Relaxed structures from a DFT study of the aqueous oxidation of the Si-Ge bond of Si(GeH3)3-GeH3 (a cluster model of SiGe) by peracetic acid; 3 further explicit waters, one-step oxidation

They can include metastable forms and fragments. Learned potentials proposed many of the starting structures.

The reactants' complex (2 C, 4 Ge, 22 H, 6 O and 1 Si atoms, singlet), relaxed in B3LYP-D4 in a continuum of water:
35
pbc="F F F"
Ge 3.212 0.092 0.919
Si 1.241 -1.201 1.347
Ge 0.739 -2.586 -0.534
Ge 1.659 -2.603 3.239
Ge -0.59 0.238 1.879
O -1.311 1.196 -3.141
O -1.783 -0.033 -2.583
C -2.681 0.143 -1.59
C -3.11 -1.181 -1.038
O -3.054 1.232 -1.205
O 1.162 1.172 -2.342
O -1.546 3.618 -0.929
O 1.079 3.036 -0.385
H 3.175 1.418 1.71
H 4.471 -0.687 1.359
H 3.363 0.43 -0.577
H -0.545 -3.406 -0.29
H 0.54 -1.753 -1.816
H 1.897 -3.576 -0.787
H 2.004 -1.757 4.484
H 2.844 -3.555 2.966
H 0.422 -3.463 3.576
H -1.824 -0.586 2.303
H -0.202 1.159 3.057
H -0.985 1.125 0.688
H -0.339 1.185 -2.836
H -2.935 -1.998 -1.748
H -4.17 -1.126 -0.755
H -2.516 -1.368 -0.129
H 1.204 1.811 -1.581
H 1.369 0.305 -1.959
H -2.027 4.04 -0.201
H -2.037 2.787 -1.106
H 0.12 3.258 -0.489
H 1.155 2.635 0.494

The products' complex (2 C, 4 Ge, 22 H, 6 O and 1 Si atoms, singlet), relaxed in B3LYP-D4 in a continuum of water:
35
pbc="F F F"
Ge 3.464 -2.266 0.914
Si 1.451 -1.239 0.1
Ge -0.381 -2.104 1.386
Ge 1.181 -1.835 -2.208
Ge 2.939 1.566 0.426
O 1.498 0.429 0.247
O -2.496 0.333 -1.127
C -3.231 0.169 -0.154
C -4.542 -0.559 -0.233
O -2.936 0.596 1.056
O -0.672 1.751 1.493
O -0.655 3.876 -0.279
O -0.154 1.645 -1.79
H 3.654 -2.049 2.431
H 3.37 -3.784 0.654
H 4.72 -1.731 0.194
H -1.691 -2.178 0.577
H -0.626 -1.249 2.646
H -0.033 -3.539 1.841
H 2.185 -1.072 -3.099
H 1.438 -3.348 -2.384
H -0.242 -1.534 -2.722
H 3.749 1.432 -0.87
H 2.286 2.938 0.604
H 3.705 1.077 1.661
H -2.017 1.043 1.129
H -4.436 -1.523 0.292
H -5.326 0.014 0.284
H -4.822 -0.74 -1.277
H 0.076 1.236 1.121
H -0.661 2.592 0.976
H 0.132 4.438 -0.225
H -0.428 3.175 -0.941
H 0.495 1.249 -1.176
H -0.992 1.192 -1.545

A reactant or product on its own (4 Ge, 12 H, 1 O and 1 Si atoms, singlet), relaxed in B3LYP-D4 in a continuum of water:
18
pbc="F F F"
Ge 2.843 0.723 -0.159
O 1.373 0.092 0.715
Si -0.203 -0.133 0.264
Ge -0.371 -1.675 -1.571
Ge -1.217 1.937 -0.408
Ge -1.378 -1.018 2.152
H 3.96 0.64 0.886
H 3.076 -0.203 -1.363
H 2.524 2.164 -0.586
H 0.299 -3.029 -1.244
H 0.294 -1.121 -2.851
H -1.856 -1.949 -1.895
H -0.586 2.496 -1.703
H -1.075 3.019 0.686
H -2.724 1.728 -0.676
H -1.332 -0.044 3.35
H -0.768 -2.361 2.611
H -2.858 -1.264 1.792
